Relaxed structures: In0.125Ga0.875Sb/GaSb on InAs(001)

Each layer is strained to the substrate's lattice, and an alloy is one quasirandom cell.

A superlattice of the two layers (Ga44In4Sb48), relaxed in r2SCAN:
96
Lattice="8.6069 0 0 0 8.6069 0 0 0 37.0888" pbc="T T T"
Ga 0.027 4.328 0.773
Ga 4.282 4.323 0.786
In 0.027 8.592 0.781
Ga 4.272 8.588 0.785
Sb 6.461 4.394 2.268
Sb 2.152 4.307 2.365
Sb 6.365 8.51 2.351
Sb 2.236 0.002 2.452
Ga 2.174 2.175 3.946
In 6.449 2.17 3.922
Ga 2.168 6.436 3.944
Ga 6.438 6.43 3.936
Sb 0.086 2.151 5.546
Sb 4.305 6.438 5.495
Sb 8.605 6.454 5.468
Sb 4.231 2.161 5.569
Ga 0.013 4.319 7.042
Ga 4.293 4.317 7.048
Ga 0.014 8.588 7.045
Ga 4.292 8.588 7.05
Sb 2.165 4.316 8.574
Sb 6.444 4.303 8.556
Sb 2.153 8.593 8.597
Sb 6.456 8.606 8.577
Ga 2.17 2.166 10.106
Ga 6.437 2.166 10.107
Ga 2.17 6.44 10.105
Ga 6.436 6.44 10.105
Sb 0.001 2.233 11.605
Sb 0.012 6.376 11.584
Sb 4.302 2.149 11.682
Sb 4.288 6.455 11.663
Ga 0.023 4.319 13.206
Ga 4.289 4.315 13.211
In 0.023 8.596 13.229
Ga 4.281 8.592 13.218
Sb 6.46 4.385 14.704
Sb 2.157 4.302 14.787
Sb 6.361 8.516 14.8
Sb 2.244 0.004 14.886
Ga 2.179 2.179 16.381
In 6.442 2.175 16.374
Ga 2.173 6.431 16.37
Ga 6.434 6.424 16.369
Sb 4.303 6.424 17.933
Sb 0.001 6.45 17.888
Sb 0.092 2.154 17.978
Sb 4.222 2.176 18.022
Ga 0.017 4.324 19.469
Ga 4.285 4.324 19.525
Ga 0.018 8.584 19.462
Ga 4.287 8.583 19.47
Sb 2.137 4.328 21.041
Sb 6.467 4.306 21.003
Sb 2.15 8.581 21.02
Sb 6.458 8.604 20.982
Ga 2.146 2.146 22.53
Ga 6.459 2.147 22.525
Ga 6.459 6.46 22.53
Ga 2.146 6.46 22.577
Sb 8.604 2.149 24.064
Sb 4.304 2.151 24.057
Sb 4.313 6.457 24.074
Sb 8.595 6.459 24.081
Ga 4.305 0.004 25.597
Ga 8.603 0.004 25.599
Ga 4.305 4.301 25.597
Ga 8.603 4.301 25.599
Sb 2.148 0.002 27.12
Sb 6.456 0.003 27.124
Sb 2.15 4.304 27.125
Sb 6.455 4.302 27.129
Ga 2.146 2.149 28.652
Ga 6.457 2.149 28.651
Ga 2.146 6.46 28.652
Ga 6.457 6.46 28.652
Sb 4.305 2.142 30.167
Sb 8.602 2.15 30.185
Sb 4.303 6.467 30.173
Sb 8.604 6.459 30.19
Ga 4.306 0.004 31.716
Ga 8.601 0.005 31.725
Ga 4.307 4.3 31.67
Ga 8.602 4.301 31.713
Sb 2.154 0.014 33.246
Sb 2.175 4.292 33.203
Sb 6.429 4.303 33.223
Sb 6.45 0.003 33.265
Ga 2.174 6.437 34.721
Ga 2.174 2.174 34.776
Ga 6.43 2.173 34.78
Ga 6.429 6.436 34.775
Sb 0.024 6.374 36.222
Sb 0.001 2.241 36.265
Sb 4.273 6.454 36.314
Sb 4.299 2.154 36.356
